Relaxed crystal structures

CaCoF4 (C2/c), relaxed in r2SCAN+U:
{"group": "C2/c", "cell": {"a": 11.566, "b": 5.308, "c": 5.32, "beta": 114.77}, "sites": [["Ca", "4e", 0, 0.2448, 0.25], ["Co", "4c", 0.25, 0.25, 0], ["F", "8f", 0.1185, 0.4482, 0.0492], ["F", "8f", 0.1353, 0.0414, 0.6588]]}

CoFeF6 (P21/c), relaxed in r2SCAN+U:
{"group": "P2_1/c", "cell": {"a": 8.72, "b": 5.085, "c": 5.314, "beta": 122.76}, "sites": [["Co", "2a", 0, 0, 0], ["Fe", "2d", 0.5, 0, 0.5], ["F", "4e", 0.7508, 0.3882, 0.2499], ["F", "4e", 0.9462, 0.805, 0.2384], ["F", "4e", 0.4434, 0.3087, 0.2534]]}

CuCoF6 (P21/c), relaxed in r2SCAN+U:
{"group": "P2_1/c", "cell": {"a": 8.486, "b": 4.934, "c": 5.209, "beta": 122.51}, "sites": [["Co", "2a", 0, 0, 0], ["Cu", "2d", 0.5, 0, 0.5], ["F", "4e", 0.7472, 0.3758, 0.2427], ["F", "4e", 0.9397, 0.823, 0.2478], ["F", "4e", 0.4362, 0.3055, 0.2437]]}

CuCoF6 (P2/c), relaxed in r2SCAN+U:
{"group": "P2/c", "cell": {"a": 5.229, "b": 4.907, "c": 7.201, "beta": 95.04}, "sites": [["Co", "2a", 0, 0, 0], ["Cu", "2b", 0.5, 0.5, 0], ["F", "2e", 0, 0.884, 0.25], ["F", "2f", 0.5, 0.6222, 0.25], ["F", "4g", 0.6838, 0.8096, 0.9387], ["F", "4g", 0.1882, 0.3115, 0.4385]]}

NiCoF6 (P21/c), relaxed in r2SCAN+U:
{"group": "P2_1/c", "cell": {"a": 8.501, "b": 4.781, "c": 5.334, "beta": 124.21}, "sites": [["Co", "2a", 0, 0, 0], ["Ni", "2d", 0.5, 0, 0.5], ["F", "4e", 0.7434, 0.3606, 0.231], ["F", "4e", 0.9368, 0.8104, 0.2555], ["F", "4e", 0.4283, 0.2986, 0.2554]]}

CuCoF6 (P-1), relaxed in r2SCAN+U:
{"group": "P-1", "cell": {"a": 5.265, "b": 5.215, "c": 5.229, "alpha": 55.67, "beta": 56.23, "gamma": 55.86}, "sites": [["Co", "1a", 0, 0, 0], ["Cu", "1h", 0.5, 0.5, 0.5], ["F", "2i", 0.1331, 0.3694, 0.7527], ["F", "2i", 0.7483, 0.1259, 0.379], ["F", "2i", 0.3714, 0.7487, 0.1275]]}
